Relaxed structures: Fd-3m TiW(100) [bcc (100)] on Fm-3m SrO(100)

5 cells of TiW(100) on 8 of SrO(100), with [031] along [001]; the film is strained by +2.7% and +2.7% in the plane and −3.4% along its normal. The learned potential PET-MAD placed the film on the substrate, for up to three pairs of terminations. DFT then relaxed up to 6 Å on each side of the interface, with the rest of the substrate held and the rest of the film rigid, and the same atoms of each slab alone.

The interface (56 O, 56 Sr, 40 Ti and 40 W atoms), relaxed in r2SCAN+rVV10:
192
Lattice="7.2816 7.2816 0 -7.2816 7.2816 0 0 0 43.2" pbc="T T F"
Sr 0 0 7.381
Sr -3.641 3.641 7.381
Sr 0 3.641 7.381
Sr 3.64 3.641 7.381
Sr -3.641 7.282 7.381
Sr 0 7.282 7.381
Sr 3.64 7.282 7.381
Sr 0 10.922 7.381
O -1.822 5.457 7.452
O 1.819 5.457 7.452
O -5.462 9.098 7.452
O -1.821 9.098 7.452
O 1.819 9.098 7.452
O 5.46 9.098 7.452
O -1.821 12.738 7.452
O 1.819 12.738 7.452
O -0.001 0.001 9.933
Sr -1.82 1.822 9.931
Sr 1.821 1.822 9.931
O -3.642 3.642 9.933
O -0.001 3.642 9.933
O 3.639 3.642 9.933
Sr -5.461 5.463 9.931
Sr -1.82 5.463 9.931
Sr 1.821 5.463 9.931
Sr 5.462 5.463 9.931
O -3.642 7.283 9.933
O -0.001 7.283 9.933
O 3.639 7.283 9.933
Sr -1.82 9.104 9.931
Sr 1.821 9.104 9.931
O -0.001 10.924 9.933
Sr 0 0 12.513
O -1.82 1.82 12.513
O 1.82 1.82 12.513
Sr -3.641 3.641 12.513
Sr 0 3.641 12.513
Sr 3.641 3.641 12.513
O -5.461 5.461 12.513
O -1.82 5.461 12.513
O 1.82 5.461 12.513
O 5.461 5.461 12.513
Sr -3.641 7.282 12.513
Sr 0 7.282 12.513
Sr 3.641 7.282 12.513
O -1.82 9.102 12.513
O 1.82 9.102 12.513
Sr 0 10.922 12.513
O 0 0 15.087
Sr -1.82 1.82 15.087
Sr 1.82 1.82 15.087
O -3.641 3.641 15.087
O 0 3.641 15.087
O 3.641 3.641 15.087
Sr -5.461 5.461 15.087
Sr -1.82 5.461 15.087
Sr 1.82 5.461 15.087
Sr 5.461 5.461 15.087
O -3.641 7.282 15.087
O 0 7.282 15.087
O 3.641 7.282 15.087
Sr -1.82 9.102 15.087
Sr 1.82 9.102 15.087
O 0 10.922 15.087
Sr 0 0 17.662
O -1.82 1.82 17.662
O 1.82 1.82 17.662
Sr -3.641 3.641 17.662
Sr 0 3.641 17.662
Sr 3.641 3.641 17.662
O -5.461 5.461 17.662
O -1.82 5.461 17.662
O 1.82 5.461 17.662
O 5.461 5.461 17.662
Sr -3.641 7.282 17.662
Sr 0 7.282 17.662
Sr 3.641 7.282 17.662
O -1.82 9.102 17.662
O 1.82 9.102 17.662
Sr 0 10.922 17.662
Sr -1.815 1.834 20.228
Sr 1.805 1.815 20.235
O -3.636 3.647 20.241
Sr 1.817 5.446 20.229
Sr -5.459 5.458 20.223
Sr -1.803 5.465 20.235
O -3.64 7.281 20.181
O 0.004 7.286 20.246
O 3.642 7.281 20.157
Sr -1.821 9.104 20.223
Sr 1.818 9.106 20.213
O -3.643 10.915 20.241
O 0.001 10.921 20.237
Sr -1.816 12.737 20.213
O -0.002 14.557 20.246
O 0.001 3.64 20.289
Sr 3.644 7.279 22.622
Sr -3.638 7.279 22.67
Sr -0.026 0.031 22.841
Sr 3.58 3.595 22.822
Sr -3.575 3.683 22.823
O 1.933 5.439 22.837
O 5.487 5.538 22.838
O -1.779 5.596 22.842
Sr 0.031 7.249 22.841
O -5.497 8.963 22.841
O 1.801 9.02 22.838
O 5.355 9.12 22.837
Sr 0.002 10.92 22.79
Sr 0.003 3.639 22.873
O -5.351 5.413 22.871
O -1.926 9.145 22.871
Ti 5.372 5.95 24.811
Ti 1.916 8.606 24.81
Ti -4.949 5.442 24.878
Ti -2.328 9.115 24.879
W 2.472 5.394 24.978
W -1.725 6.15 25.031
W -5.549 8.406 25.031
W 4.818 9.163 24.978
Ti 0.003 3.636 25.706
W 0.007 10.915 25.699
Ti 3.645 7.277 26.439
W -0.643 1.278 26.547
Ti 2.387 2.971 26.489
Ti -2.379 4.303 26.489
W 0.652 5.994 26.546
W -3.636 7.278 26.469
Ti -0.554 8.58 26.567
W 2.337 10.301 26.612
W -2.327 11.533 26.61
Ti 0.559 13.255 26.564
W -4.392 5.15 28.1
Ti 2.871 5.123 28.06
Ti -1.519 6.513 28.1
W 5.773 6.518 28.116
Ti -5.753 8.04 28.099
W 1.518 8.035 28.117
W -2.881 9.405 28.1
Ti 4.42 9.431 28.062
W 0.005 3.636 28.306
Ti 0.004 10.918 28.257
Ti -0.721 1.429 29.641
Ti 0.731 5.843 29.641
Ti -3.636 7.277 29.645
W 3.645 7.277 29.639
W 2.218 2.907 29.675
W -2.209 4.365 29.676
W -0.728 8.706 29.668
Ti 2.23 10.179 29.656
Ti -2.22 11.656 29.656
W 0.737 13.129 29.668
Ti 0.004 3.636 31.188
Ti -4.365 5.092 31.188
W 2.917 5.092 31.188
W -1.452 6.548 31.188
Ti 5.829 6.548 31.188
W -5.821 8.005 31.188
Ti 1.46 8.005 31.188
Ti -2.909 9.461 31.188
W 4.374 9.461 31.188
W 0.005 10.917 31.188
W -0.725 1.45 32.713
Ti 2.187 2.906 32.744
Ti -2.183 4.362 32.744
W 0.731 5.819 32.713
W -3.638 7.276 32.713
Ti 3.643 7.275 32.744
Ti -0.726 8.731 32.744
W 2.188 10.188 32.713
W -2.181 11.645 32.713
Ti 0.73 13.1 32.744
W 0.004 3.634 34.289
W -4.365 5.09 34.289
Ti 2.915 5.089 34.309
Ti -1.454 6.545 34.309
W 5.83 6.547 34.289
Ti -5.823 8.002 34.309
W 1.461 8.003 34.289
W -2.908 9.459 34.289
Ti 4.371 9.458 34.309
Ti 0.002 10.915 34.309
W 2.194 2.901 35.58
W -2.175 4.357 35.58
W 3.65 7.27 35.58
W -0.719 8.726 35.58
W 0.737 13.095 35.58
Ti -0.73 1.458 35.798
Ti 0.726 5.827 35.798
Ti -3.643 7.283 35.798
Ti 2.183 10.195 35.798
Ti -2.186 11.652 35.798

The strained slab of Fd-3m TiW(100) [bcc (100)] alone (40 Ti and 40 W atoms), relaxed in r2SCAN+rVV10:
80
Lattice="7.2816 7.2816 0 -7.2816 7.2816 0 0 0 24" pbc="T T F"
Ti 0.001 3.639 6.656
Ti -4.368 5.096 6.657
Ti 5.835 6.549 6.656
Ti 1.453 8.004 6.656
Ti -2.904 9.461 6.656
W 2.924 5.087 6.899
W -1.44 6.543 6.899
W -5.812 7.997 6.899
W 4.386 9.455 6.899
W 0.011 10.912 6.9
Ti 2.192 2.905 8.08
Ti -2.175 4.363 8.082
W -3.633 7.274 8.149
Ti 3.649 7.274 8.08
Ti -0.72 8.73 8.085
W 2.192 10.187 8.148
W -2.177 11.643 8.15
Ti 0.736 13.099 8.084
W -0.72 1.448 8.15
W 0.736 5.818 8.151
W 0.008 3.633 9.686
W -4.361 5.09 9.685
Ti 2.92 5.091 9.659
Ti -1.45 6.547 9.66
W 5.832 6.546 9.686
Ti -5.819 8.004 9.659
W 1.464 8.003 9.686
W -2.906 9.459 9.686
Ti 4.375 9.46 9.658
Ti 0.007 10.916 9.659
Ti -0.722 1.449 11.247
W 2.192 2.906 11.236
W -2.177 4.362 11.236
Ti 0.734 5.818 11.247
Ti -3.635 7.275 11.247
W 3.648 7.275 11.236
W -0.721 8.731 11.236
Ti 2.191 10.187 11.247
Ti -2.178 11.643 11.247
W 0.736 13.1 11.236
Ti 0.007 3.634 12.759
Ti -4.362 5.09 12.759
W 2.92 5.09 12.759
W -1.449 6.546 12.759
Ti 5.832 6.546 12.759
W -5.817 8.002 12.759
Ti 1.463 8.002 12.759
Ti -2.906 9.459 12.759
W 4.377 9.459 12.759
W 0.008 10.915 12.759
W -0.722 1.448 14.284
Ti 2.19 2.904 14.315
Ti -2.179 4.36 14.315
W 0.735 5.817 14.284
W -3.634 7.273 14.284
Ti 3.646 7.273 14.315
Ti -0.723 8.729 14.315
W 2.191 10.186 14.284
W -2.178 11.642 14.284
Ti 0.733 13.098 14.315
W 0.007 3.632 15.86
W -4.362 5.088 15.86
Ti 2.918 5.087 15.881
Ti -1.451 6.543 15.881
W 5.833 6.545 15.86
Ti -5.82 8 15.881
W 1.464 8.001 15.86
W -2.905 9.457 15.86
Ti 4.374 9.456 15.881
Ti 0.005 10.912 15.881
W 2.197 2.899 17.151
W -2.172 4.355 17.151
W 3.653 7.268 17.151
W -0.716 8.724 17.151
W 0.74 13.093 17.151
Ti -0.727 1.456 17.37
Ti 0.729 5.824 17.37
Ti -3.639 7.281 17.37
Ti 2.186 10.193 17.37
Ti -2.183 11.65 17.37
